Relaxed structures from a DFT study of BuNH2 adsorbed on hydroxylated anatase TiO2(001), with 4.7 terminal OH per nm²

They can include metastable forms and reference structures, such as a clean host or a free molecule. Learned potentials proposed many of the starting structures, and made any amorphous part.

A slab (C4H23NO78Ti36), relaxed in r2SCAN+rVV10 with the first 63 atoms held:
142
Lattice="11.3252 0 0 0 11.3252 0 0 0 33" pbc="T T F"
H 8.209 0.358 5
H 1.219 0.565 5.51
H 5.074 3.08 5.616
O 7.602 0.597 5.709
H 11.316 2.146 5.725
O 0.296 0.587 5.818
O 3.492 0.589 5.821
H 3.692 1.567 5.768
H 7.426 2.144 5.76
O 11.254 3.138 5.788
O 4.137 3.077 5.883
O 7.269 3.125 5.881
O 0.017 5.879 6.621
O 3.733 5.895 6.627
O 7.56 5.909 6.598
O 11.28 9.149 6.622
O 3.805 9.166 6.598
O 7.571 9.197 6.658
Ti 11.31 4.165 7.205
Ti 3.755 10.856 7.22
Ti 7.536 10.867 7.233
Ti 3.772 4.221 7.28
Ti 7.527 4.213 7.252
Ti 11.322 10.812 7.269
Ti -0.001 7.499 7.414
Ti 3.772 7.538 7.405
Ti 7.549 7.511 7.417
O 9.453 11.131 7.65
O 5.666 11.151 7.643
O 1.909 3.917 7.657
O 9.411 4.004 7.693
O 5.644 4.198 7.778
O 5.663 7.532 7.775
O 9.434 7.519 7.785
O 1.884 7.566 7.78
O 1.871 10.9 7.752
O 3.765 3.738 9.233
O 7.541 3.722 9.218
O 11.323 3.737 9.187
O 7.551 11.246 9.197
O 11.315 11.25 9.237
O 3.781 11.277 9.204
O 3.774 7.502 9.328
O 7.546 7.479 9.333
O 11.324 7.494 9.337
Ti 1.874 3.714 9.639
Ti 9.431 3.734 9.633
Ti 5.655 11.305 9.639
Ti 9.438 11.298 9.65
Ti 5.659 3.75 9.663
Ti 1.887 7.501 9.727
Ti 5.658 7.518 9.728
Ti 9.437 7.51 9.728
Ti 1.89 11.271 9.658
O 1.877 1.839 10.058
O 5.665 1.846 10.059
O 9.434 1.844 10.06
O 1.883 5.615 10.093
O 5.657 5.631 10.125
O 9.435 5.617 10.103
O 1.894 9.389 10.119
O 5.66 9.404 10.093
O 9.427 9.398 10.096
O 5.646 11.288 11.612
O 9.448 11.296 11.637
O 1.886 3.724 11.676
O 5.672 3.726 11.691
O 9.408 3.728 11.679
O 1.867 7.511 11.669
O 5.665 7.516 11.698
O 9.437 7.508 11.687
O 1.874 11.29 11.651
Ti 1.867 9.41 12.04
Ti 5.662 9.412 12.026
Ti 9.441 9.415 12.03
Ti 5.663 1.837 12.078
Ti 1.858 1.851 12.112
Ti 9.448 1.864 12.1
Ti 1.868 5.606 12.092
Ti 5.673 5.592 12.121
Ti 9.432 5.599 12.127
O 3.767 9.403 12.425
O 7.547 9.417 12.418
O 11.319 9.409 12.439
O 3.772 1.837 12.521
O 7.547 1.804 12.513
O 11.311 1.866 12.543
O 3.778 5.631 12.524
O 11.317 5.591 12.544
O 7.539 5.632 12.581
O 5.663 1.488 14
O 1.893 6.033 13.987
O 1.885 9.385 13.999
O 5.658 9.445 13.973
O 9.428 9.393 13.979
O 1.902 1.589 14.06
O 9.399 1.652 14.085
O 5.629 5.753 14.123
O 9.449 5.856 14.078
Ti 3.77 9.392 14.331
Ti 7.547 9.386 14.339
Ti 11.313 9.392 14.376
Ti 3.784 1.376 14.463
Ti 7.552 1.37 14.476
Ti 0.007 6.071 14.524
Ti 3.771 6.076 14.461
Ti 11.306 1.417 14.576
Ti 7.556 6.045 14.567
O 3.822 7.752 15.119
O 7.51 7.76 15.136
O 3.75 11.037 15.143
O 7.56 11.03 15.139
O 11.31 7.763 15.184
O 11.317 11.006 15.193
O 7.246 2.489 15.916
H 3.803 3.425 15.917
H 0.11 3.947 15.923
O 3.375 4.915 15.864
O 0.266 4.952 15.878
O 0.059 2.429 15.95
O 3.942 2.427 15.953
H 2.41 4.909 16.02
O 7.613 5.049 16.016
H 7.593 4.056 16.06
H 6.31 2.499 16.176
H 1.624 11.214 16.837
H 1.074 2.084 17.112
H 2.755 2.031 17.16
H 2.788 9.195 17.226
H 3.989 0.083 17.638
H 5.264 9.276 17.595
N 1.906 1.751 17.703
C 1.873 0.262 17.83
C 3.196 9.493 18.198
H 4.562 7.809 18.267
C 3.2 11.017 18.288
C 4.585 8.895 18.362
H 1.05 0.002 18.497
H 1.92 2.215 18.606
H 2.513 9.079 18.947
H 3.432 0.011 19.311
H 5.013 9.144 19.336

A slab (C4H23NO78Ti36), relaxed in r2SCAN+rVV10 with the first 63 atoms held:
142
Lattice="11.3252 0 0 0 11.3252 0 0 0 33" pbc="T T F"
H 8.209 0.358 5
H 1.219 0.565 5.51
H 5.074 3.08 5.616
O 7.602 0.597 5.709
H 11.316 2.146 5.725
O 0.296 0.587 5.818
O 3.492 0.589 5.821
H 3.692 1.567 5.768
H 7.426 2.144 5.76
O 11.254 3.138 5.788
O 4.137 3.077 5.883
O 7.269 3.125 5.881
O 0.017 5.879 6.621
O 3.733 5.895 6.627
O 7.56 5.909 6.598
O 11.28 9.149 6.622
O 3.805 9.166 6.598
O 7.571 9.197 6.658
Ti 11.31 4.165 7.205
Ti 3.755 10.856 7.22
Ti 7.536 10.867 7.233
Ti 3.772 4.221 7.28
Ti 7.527 4.213 7.252
Ti 11.322 10.812 7.269
Ti -0.001 7.499 7.414
Ti 3.772 7.538 7.405
Ti 7.549 7.511 7.417
O 9.453 11.131 7.65
O 5.666 11.151 7.643
O 1.909 3.917 7.657
O 9.411 4.004 7.693
O 5.644 4.198 7.778
O 5.663 7.532 7.775
O 9.434 7.519 7.785
O 1.884 7.566 7.78
O 1.871 10.9 7.752
O 3.765 3.738 9.233
O 7.541 3.722 9.218
O 11.323 3.737 9.187
O 7.551 11.246 9.197
O 11.315 11.25 9.237
O 3.781 11.277 9.204
O 3.774 7.502 9.328
O 7.546 7.479 9.333
O 11.324 7.494 9.337
Ti 1.874 3.714 9.639
Ti 9.431 3.734 9.633
Ti 5.655 11.305 9.639
Ti 9.438 11.298 9.65
Ti 5.659 3.75 9.663
Ti 1.887 7.501 9.727
Ti 5.658 7.518 9.728
Ti 9.437 7.51 9.728
Ti 1.89 11.271 9.658
O 1.877 1.839 10.058
O 5.665 1.846 10.059
O 9.434 1.844 10.06
O 1.883 5.615 10.093
O 5.657 5.631 10.125
O 9.435 5.617 10.103
O 1.894 9.389 10.119
O 5.66 9.404 10.093
O 9.427 9.398 10.096
O 5.641 11.285 11.61
O 9.46 11.295 11.642
O 1.906 3.723 11.661
O 5.661 3.721 11.696
O 9.376 3.723 11.659
O 1.885 7.51 11.667
O 5.654 7.521 11.698
O 9.453 7.502 11.698
O 1.872 11.297 11.665
Ti 1.86 9.415 12.047
Ti 5.674 9.41 12.03
Ti 5.64 1.829 12.078
Ti 1.879 1.87 12.095
Ti 9.412 1.866 12.08
Ti 1.883 5.617 12.085
Ti 5.663 5.593 12.12
Ti 9.419 5.59 12.117
Ti 9.496 9.412 12.052
O 3.778 9.415 12.437
O 7.568 9.405 12.423
O 3.753 1.817 12.535
O 7.531 1.775 12.485
O 11.305 1.867 12.503
O 11.319 5.543 12.507
O 3.778 5.625 12.527
O 0.019 9.377 12.464
O 7.527 5.649 12.564
O 5.657 1.49 13.997
O 1.889 6.034 13.973
O 1.891 9.369 14.007
O 9.465 9.424 14
O 5.679 9.465 13.99
O 1.869 1.817 14.103
O 9.382 1.82 14.07
O 9.434 5.688 14.071
O 5.625 5.781 14.121
Ti 3.804 9.427 14.336
Ti 7.59 9.392 14.321
Ti 3.77 1.436 14.519
Ti 7.537 1.398 14.458
Ti 11.308 1.55 14.464
Ti 11.32 5.968 14.472
Ti 3.761 6.098 14.476
Ti 0.05 9.374 14.48
Ti 7.551 6.028 14.559
O 11.234 11.204 14.884
O 11.163 7.644 15.028
O 3.794 7.783 15.134
O 7.57 7.751 15.102
O 3.687 11.066 15.142
O 7.61 11.061 15.104
O 4.034 2.477 15.937
O 7.245 2.48 15.934
O 0.358 4.96 15.908
O 3.37 4.964 15.877
H 3.834 3.455 15.99
O 7.572 5.054 16.027
O 11.157 2.472 16.092
H 0.153 3.992 16.062
H 7.528 4.063 16.069
H 2.409 4.923 16.062
H 6.317 2.459 16.23
H 10.331 2.377 16.58
H 1.585 8.713 16.587
N 0.869 9.435 16.571
H 1.331 10.332 16.703
H 9.622 10.275 16.684
H 10.79 8.196 17.474
C 11.212 9.188 17.651
C 10.115 10.237 17.662
H 7.483 11.091 17.773
H 10.559 11.229 17.812
H 8.626 8.98 18.559
H 0.393 9.166 18.622
C 9.068 9.967 18.735
C 7.973 11.026 18.746
H 8.385 0.688 18.972
H 7.212 10.804 19.495
H 9.552 9.918 19.716

A slab (C4H23NO78Ti36), relaxed in r2SCAN+rVV10 with the first 63 atoms held:
142
Lattice="11.3252 0 0 0 11.3252 0 0 0 33" pbc="T T F"
H 8.209 0.358 5
H 1.219 0.565 5.51
H 5.074 3.08 5.616
O 7.602 0.597 5.709
H 11.316 2.146 5.725
O 0.296 0.587 5.818
O 3.492 0.589 5.821
H 3.692 1.567 5.768
H 7.426 2.144 5.76
O 11.254 3.138 5.788
O 4.137 3.077 5.883
O 7.269 3.125 5.881
O 0.017 5.879 6.621
O 3.733 5.895 6.627
O 7.56 5.909 6.598
O 11.28 9.149 6.622
O 3.805 9.166 6.598
O 7.571 9.197 6.658
Ti 11.31 4.165 7.205
Ti 3.755 10.856 7.22
Ti 7.536 10.867 7.233
Ti 3.772 4.221 7.28
Ti 7.527 4.213 7.252
Ti 11.322 10.812 7.269
Ti -0.001 7.499 7.414
Ti 3.772 7.538 7.405
Ti 7.549 7.511 7.417
O 9.453 11.131 7.65
O 5.666 11.151 7.643
O 1.909 3.917 7.657
O 9.411 4.004 7.693
O 5.644 4.198 7.778
O 5.663 7.532 7.775
O 9.434 7.519 7.785
O 1.884 7.566 7.78
O 1.871 10.9 7.752
O 3.765 3.738 9.233
O 7.541 3.722 9.218
O 11.323 3.737 9.187
O 7.551 11.246 9.197
O 11.315 11.25 9.237
O 3.781 11.277 9.204
O 3.774 7.502 9.328
O 7.546 7.479 9.333
O 11.324 7.494 9.337
Ti 1.874 3.714 9.639
Ti 9.431 3.734 9.633
Ti 5.655 11.305 9.639
Ti 9.438 11.298 9.65
Ti 5.659 3.75 9.663
Ti 1.887 7.501 9.727
Ti 5.658 7.518 9.728
Ti 9.437 7.51 9.728
Ti 1.89 11.271 9.658
O 1.877 1.839 10.058
O 5.665 1.846 10.059
O 9.434 1.844 10.06
O 1.883 5.615 10.093
O 5.657 5.631 10.125
O 9.435 5.617 10.103
O 1.894 9.389 10.119
O 5.66 9.404 10.093
O 9.427 9.398 10.096
O 5.64 11.285 11.605
O 9.445 11.296 11.64
O 1.921 3.723 11.652
O 5.673 3.719 11.695
O 9.394 3.723 11.668
O 1.864 7.509 11.678
O 5.658 7.522 11.699
O 9.441 7.504 11.692
O 1.865 11.299 11.667
Ti 5.635 9.41 12.03
Ti 9.457 9.411 12.037
Ti 5.654 1.826 12.076
Ti 1.9 1.871 12.088
Ti 9.429 1.865 12.083
Ti 1.897 5.61 12.087
Ti 5.677 5.591 12.118
Ti 9.44 5.596 12.122
Ti 1.819 9.413 12.061
O 3.744 9.418 12.437
O 7.534 9.412 12.422
O 3.771 1.812 12.529
O 7.547 1.783 12.493
O 11.323 1.865 12.502
O 0.007 5.546 12.512
O 3.8 5.641 12.512
O 11.298 9.395 12.462
O 7.547 5.643 12.571
O 5.676 1.457 13.991
O 1.922 5.915 13.985
O 1.846 9.373 14.016
O 9.422 9.397 13.987
O 5.641 9.482 13.991
O 9.408 1.758 14.076
O 1.899 1.896 14.099
O 5.647 5.757 14.12
O 9.459 5.771 14.075
Ti 3.724 9.431 14.334
Ti 7.51 9.39 14.32
Ti 3.789 1.447 14.519
Ti 7.553 1.375 14.455
Ti 0.036 1.562 14.458
Ti 0.037 5.968 14.49
Ti 3.79 6.08 14.479
Ti 11.259 9.387 14.481
Ti 7.569 6.036 14.555
O 0.109 11.213 14.873
O 0.043 7.65 15.037
O 3.805 7.767 15.09
O 7.551 7.76 15.117
O 7.638 11.039 15.135
O 3.678 11.082 15.129
O 4.098 2.489 15.93
O 7.255 2.482 15.907
O 3.453 4.981 15.93
H 3.896 3.468 15.999
O 0.316 4.981 15.953
O 7.614 5.049 16.015
O 11.141 2.476 16.084
H 0.156 4.002 16.078
H 7.555 4.059 16.051
H 6.319 2.477 16.179
H 2.505 4.958 16.16
H 10.268 2.462 16.492
H 9.644 10.2 16.508
H 1.76 9.135 16.618
N 10.428 9.554 16.568
H 10.057 8.637 16.803
H 0.323 11.042 17.359
H 4.07 8.762 17.645
C 1.309 9.146 17.617
C 0.061 10.01 17.6
H 1.042 8.105 17.832
H 2.609 10.678 18.368
C 3.596 8.78 18.629
C 2.343 9.646 18.617
H 10.91 10.005 18.587
H 3.358 7.747 18.891
H 4.328 9.149 19.349
H 1.898 9.672 19.618

A slab (C4H23NO78Ti36), relaxed in r2SCAN+rVV10 with the first 63 atoms held:
142
Lattice="11.3252 0 0 0 11.3252 0 0 0 33" pbc="T T F"
H 8.209 0.358 5
H 1.219 0.565 5.51
H 5.074 3.08 5.616
O 7.602 0.597 5.709
H 11.316 2.146 5.725
O 0.296 0.587 5.818
O 3.492 0.589 5.821
H 3.692 1.567 5.768
H 7.426 2.144 5.76
O 11.254 3.138 5.788
O 4.137 3.077 5.883
O 7.269 3.125 5.881
O 0.017 5.879 6.621
O 3.733 5.895 6.627
O 7.56 5.909 6.598
O 11.28 9.149 6.622
O 3.805 9.166 6.598
O 7.571 9.197 6.658
Ti 11.31 4.165 7.205
Ti 3.755 10.856 7.22
Ti 7.536 10.867 7.233
Ti 3.772 4.221 7.28
Ti 7.527 4.213 7.252
Ti 11.322 10.812 7.269
Ti -0.001 7.499 7.414
Ti 3.772 7.538 7.405
Ti 7.549 7.511 7.417
O 9.453 11.131 7.65
O 5.666 11.151 7.643
O 1.909 3.917 7.657
O 9.411 4.004 7.693
O 5.644 4.198 7.778
O 5.663 7.532 7.775
O 9.434 7.519 7.785
O 1.884 7.566 7.78
O 1.871 10.9 7.752
O 3.765 3.738 9.233
O 7.541 3.722 9.218
O 11.323 3.737 9.187
O 7.551 11.246 9.197
O 11.315 11.25 9.237
O 3.781 11.277 9.204
O 3.774 7.502 9.328
O 7.546 7.479 9.333
O 11.324 7.494 9.337
Ti 1.874 3.714 9.639
Ti 9.431 3.734 9.633
Ti 5.655 11.305 9.639
Ti 9.438 11.298 9.65
Ti 5.659 3.75 9.663
Ti 1.887 7.501 9.727
Ti 5.658 7.518 9.728
Ti 9.437 7.51 9.728
Ti 1.89 11.271 9.658
O 1.877 1.839 10.058
O 5.665 1.846 10.059
O 9.434 1.844 10.06
O 1.883 5.615 10.093
O 5.657 5.631 10.125
O 9.435 5.617 10.103
O 1.894 9.389 10.119
O 5.66 9.404 10.093
O 9.427 9.398 10.096
O 5.642 11.288 11.613
O 9.442 11.296 11.635
O 1.885 3.724 11.677
O 5.667 3.726 11.691
O 9.408 3.727 11.679
O 1.864 7.512 11.668
O 5.663 7.515 11.698
O 9.438 7.508 11.688
O 1.877 11.29 11.651
Ti 1.867 9.411 12.04
Ti 5.658 9.412 12.027
Ti 9.437 9.414 12.03
Ti 5.656 1.835 12.081
Ti 1.861 1.851 12.113
Ti 9.442 1.861 12.099
Ti 1.867 5.607 12.09
Ti 5.672 5.591 12.121
Ti 9.431 5.597 12.126
O 3.764 9.404 12.427
O 7.545 9.418 12.418
O 11.318 9.418 12.439
O 3.769 1.839 12.53
O 7.542 1.808 12.512
O 11.31 1.861 12.542
O 3.777 5.634 12.524
O 11.316 5.593 12.543
O 7.539 5.632 12.581
O 5.66 1.483 14.002
O 1.89 6.04 13.984
O 1.882 9.379 13.999
O 5.656 9.436 13.973
O 9.426 9.39 13.978
O 1.899 1.589 14.063
O 9.396 1.635 14.077
O 5.628 5.745 14.125
O 9.451 5.843 14.081
Ti 3.767 9.39 14.336
Ti 7.543 9.381 14.338
Ti 11.311 9.396 14.373
Ti 3.78 1.372 14.48
Ti 7.546 1.363 14.475
Ti 0.007 6.076 14.52
Ti 3.771 6.077 14.461
Ti 11.303 1.408 14.564
Ti 7.556 6.037 14.568
O 3.825 7.747 15.12
O 7.514 7.752 15.132
O 3.756 11.031 15.146
O 7.557 11.024 15.137
O 11.302 7.762 15.18
O 11.313 11.005 15.195
O 0.026 2.448 15.922
O 7.249 2.482 15.916
H 3.815 3.428 15.898
H 0.085 3.966 15.893
O 3.35 4.915 15.86
O 0.287 4.963 15.888
O 3.95 2.433 15.96
H 2.379 4.908 15.974
O 7.614 5.042 16.019
H 7.593 4.049 16.059
H 6.314 2.489 16.181
H 1.054 2.376 17.021
H 1.465 11.193 17.038
H 1.621 8.626 17.138
H 2.732 2.326 17.265
H 3.089 11.288 17.697
N 1.83 2.372 17.785
H 3.233 8.746 17.843
C 2.03 11.253 17.974
C 2.167 8.738 18.078
H 1.782 3.26 18.276
C 1.659 1.206 18.698
H 1.964 7.85 18.678
C 1.754 10.009 18.808
H 0.615 1.194 19.015
H 0.687 9.967 19.05
H 2.286 1.36 19.578
H 2.288 10.079 19.763

A slab (C4H23NO78Ti36), relaxed in r2SCAN+rVV10 with the first 63 atoms held:
142
Lattice="11.3252 0 0 0 11.3252 0 0 0 33" pbc="T T F"
H 8.209 0.358 5
H 1.219 0.565 5.51
H 5.074 3.08 5.616
O 7.602 0.597 5.709
H 11.316 2.146 5.725
O 0.296 0.587 5.818
O 3.492 0.589 5.821
H 3.692 1.567 5.768
H 7.426 2.144 5.76
O 11.254 3.138 5.788
O 4.137 3.077 5.883
O 7.269 3.125 5.881
O 0.017 5.879 6.621
O 3.733 5.895 6.627
O 7.56 5.909 6.598
O 11.28 9.149 6.622
O 3.805 9.166 6.598
O 7.571 9.197 6.658
Ti 11.31 4.165 7.205
Ti 3.755 10.856 7.22
Ti 7.536 10.867 7.233
Ti 3.772 4.221 7.28
Ti 7.527 4.213 7.252
Ti 11.322 10.812 7.269
Ti -0.001 7.499 7.414
Ti 3.772 7.538 7.405
Ti 7.549 7.511 7.417
O 9.453 11.131 7.65
O 5.666 11.151 7.643
O 1.909 3.917 7.657
O 9.411 4.004 7.693
O 5.644 4.198 7.778
O 5.663 7.532 7.775
O 9.434 7.519 7.785
O 1.884 7.566 7.78
O 1.871 10.9 7.752
O 3.765 3.738 9.233
O 7.541 3.722 9.218
O 11.323 3.737 9.187
O 7.551 11.246 9.197
O 11.315 11.25 9.237
O 3.781 11.277 9.204
O 3.774 7.502 9.328
O 7.546 7.479 9.333
O 11.324 7.494 9.337
Ti 1.874 3.714 9.639
Ti 9.431 3.734 9.633
Ti 5.655 11.305 9.639
Ti 9.438 11.298 9.65
Ti 5.659 3.75 9.663
Ti 1.887 7.501 9.727
Ti 5.658 7.518 9.728
Ti 9.437 7.51 9.728
Ti 1.89 11.271 9.658
O 1.877 1.839 10.058
O 5.665 1.846 10.059
O 9.434 1.844 10.06
O 1.883 5.615 10.093
O 5.657 5.631 10.125
O 9.435 5.617 10.103
O 1.894 9.389 10.119
O 5.66 9.404 10.093
O 9.427 9.398 10.096
O 1.88 11.291 11.649
O 5.645 11.285 11.604
O 9.447 11.296 11.636
O 1.887 3.725 11.675
O 5.671 3.727 11.693
O 9.407 3.729 11.679
O 1.87 7.512 11.672
O 5.661 7.517 11.698
O 9.438 7.509 11.689
Ti 1.875 9.411 12.041
Ti 5.659 9.41 12.027
Ti 9.438 9.415 12.03
Ti 5.657 1.831 12.076
Ti 1.872 1.851 12.111
Ti 9.446 1.864 12.1
Ti 1.873 5.605 12.093
Ti 5.667 5.589 12.123
Ti 9.428 5.598 12.125
O 3.768 9.415 12.433
O 7.547 9.423 12.422
O 11.321 9.417 12.441
O 7.546 1.821 12.513
O 3.776 1.86 12.531
O 11.314 1.877 12.539
O 3.775 5.63 12.531
O 11.317 5.589 12.545
O 7.536 5.633 12.581
O 5.668 1.383 13.974
O 1.903 1.547 14.049
O 1.889 6.022 13.993
O 1.88 9.388 13.999
O 5.66 9.432 13.979
O 9.433 9.39 13.98
O 9.401 1.616 14.076
O 5.626 5.763 14.126
O 9.446 5.845 14.076
Ti 3.775 9.393 14.348
Ti 7.547 9.379 14.343
Ti 11.316 9.383 14.371
Ti 7.543 1.345 14.466
Ti 3.79 1.36 14.483
Ti 11.318 1.403 14.548
Ti 0.004 6.054 14.517
Ti 3.765 6.074 14.479
Ti 7.553 6.039 14.567
O 3.805 7.75 15.14
O 7.525 7.752 15.143
O 11.301 7.755 15.172
O 3.743 11.007 15.189
O 7.585 11.011 15.16
O 11.301 10.998 15.238
O 0.045 2.399 15.938
O 4.012 2.436 15.89
O 7.195 2.481 15.878
H 3.804 3.416 15.935
H 0.124 3.94 15.944
O 0.25 4.943 15.881
O 3.381 4.923 15.883
H 7.561 4.044 16.044
O 7.609 5.035 16.013
H 6.247 2.501 16.101
H 2.423 4.895 16.068
H 1.895 9.279 16.684
H 2.342 0.395 16.998
H 0.296 1.516 17.207
H 0.023 11.238 17.197
H 1.483 6.987 17.576
C 1.551 9.141 17.714
H 0.456 9.195 17.681
N 0.443 0.629 17.804
C 1.893 0.324 17.988
H 3.034 7.619 18.132
C 1.953 7.755 18.193
H 2.316 1.115 18.608
C 2.118 10.268 18.575
H 11.263 0.68 18.684
H 3.2 10.137 18.673
H 1.644 7.59 19.228
H 1.709 10.211 19.591

A slab (C4H23NO78Ti36), relaxed in r2SCAN+rVV10 with the first 63 atoms held:
142
Lattice="11.3252 0 0 0 11.3252 0 0 0 33" pbc="T T F"
H 8.209 0.358 5
H 1.219 0.565 5.51
H 5.074 3.08 5.616
O 7.602 0.597 5.709
H 11.316 2.146 5.725
O 0.296 0.587 5.818
O 3.492 0.589 5.821
H 3.692 1.567 5.768
H 7.426 2.144 5.76
O 11.254 3.138 5.788
O 4.137 3.077 5.883
O 7.269 3.125 5.881
O 0.017 5.879 6.621
O 3.733 5.895 6.627
O 7.56 5.909 6.598
O 11.28 9.149 6.622
O 3.805 9.166 6.598
O 7.571 9.197 6.658
Ti 11.31 4.165 7.205
Ti 3.755 10.856 7.22
Ti 7.536 10.867 7.233
Ti 3.772 4.221 7.28
Ti 7.527 4.213 7.252
Ti 11.322 10.812 7.269
Ti -0.001 7.499 7.414
Ti 3.772 7.538 7.405
Ti 7.549 7.511 7.417
O 9.453 11.131 7.65
O 5.666 11.151 7.643
O 1.909 3.917 7.657
O 9.411 4.004 7.693
O 5.644 4.198 7.778
O 5.663 7.532 7.775
O 9.434 7.519 7.785
O 1.884 7.566 7.78
O 1.871 10.9 7.752
O 3.765 3.738 9.233
O 7.541 3.722 9.218
O 11.323 3.737 9.187
O 7.551 11.246 9.197
O 11.315 11.25 9.237
O 3.781 11.277 9.204
O 3.774 7.502 9.328
O 7.546 7.479 9.333
O 11.324 7.494 9.337
Ti 1.874 3.714 9.639
Ti 9.431 3.734 9.633
Ti 5.655 11.305 9.639
Ti 9.438 11.298 9.65
Ti 5.659 3.75 9.663
Ti 1.887 7.501 9.727
Ti 5.658 7.518 9.728
Ti 9.437 7.51 9.728
Ti 1.89 11.271 9.658
O 1.877 1.839 10.058
O 5.665 1.846 10.059
O 9.434 1.844 10.06
O 1.883 5.615 10.093
O 5.657 5.631 10.125
O 9.435 5.617 10.103
O 1.894 9.389 10.119
O 5.66 9.404 10.093
O 9.427 9.398 10.096
O 5.638 11.291 11.61
O 9.42 11.297 11.643
O 1.876 3.721 11.674
O 5.634 3.72 11.684
O 9.484 3.724 11.659
O 1.881 7.516 11.669
O 5.679 7.514 11.705
O 9.402 7.504 11.697
O 1.894 11.29 11.655
Ti 1.864 9.413 12.038
Ti 5.678 9.409 12.038
Ti 5.651 1.83 12.077
Ti 1.892 1.858 12.096
Ti 9.446 1.869 12.079
Ti 1.888 5.617 12.089
Ti 5.678 5.584 12.119
Ti 9.448 5.593 12.118
Ti 9.363 9.412 12.053
O 3.759 9.396 12.436
O 11.296 9.391 12.426
O 0.009 1.768 12.528
O 3.757 1.824 12.54
O 7.559 1.856 12.471
O 0.015 5.626 12.525
O 3.784 5.636 12.52
O 7.554 5.553 12.549
O 7.518 9.434 12.462
O 5.676 1.507 13.982
O 1.909 6.039 13.987
O 1.859 9.433 14.004
O 9.398 9.406 13.995
O 5.646 9.502 13.99
O 1.881 1.735 14.11
O 9.444 1.86 14.074
O 5.637 5.715 14.115
O 9.483 5.726 14.072
Ti 3.733 9.429 14.334
Ti 11.266 9.408 14.319
Ti 7.576 1.508 14.435
Ti 3.798 1.428 14.52
Ti 0.014 1.457 14.498
Ti 7.583 5.946 14.533
Ti 0.025 6.077 14.506
Ti 3.786 6.093 14.468
Ti 7.478 9.423 14.485
O 7.607 7.655 14.951
O 7.746 11.191 15
O 3.852 7.781 15.112
O 11.282 7.779 15.119
O 11.255 11.108 15.068
O 3.767 11.062 15.165
O 4.064 2.491 15.922
O 7.195 2.53 15.941
O 0.322 5.039 15.923
O 3.412 4.976 15.893
O 11.273 2.501 16.041
H 3.849 3.468 15.979
H 0.177 4.053 16.009
H 2.464 4.976 16.124
O 7.621 5.078 16.08
H 6.246 2.543 16.161
H 7.538 4.092 16.151
H 5.839 10.149 16.528
H 10.51 2.376 16.617
N 6.593 9.467 16.555
H 6.178 8.551 16.703
H 9.28 9.046 16.653
H 7.808 10.846 17.526
C 8.768 8.92 17.614
H 8.481 7.863 17.658
H 0.211 8.544 17.745
C 7.53 9.797 17.652
H 7.027 9.699 18.62
H 10.752 7.328 18.74
C 10.998 8.391 18.683
C 9.741 9.248 18.739
H 10.013 10.308 18.682
H 0.352 8.625 19.504
H 9.239 9.111 19.703
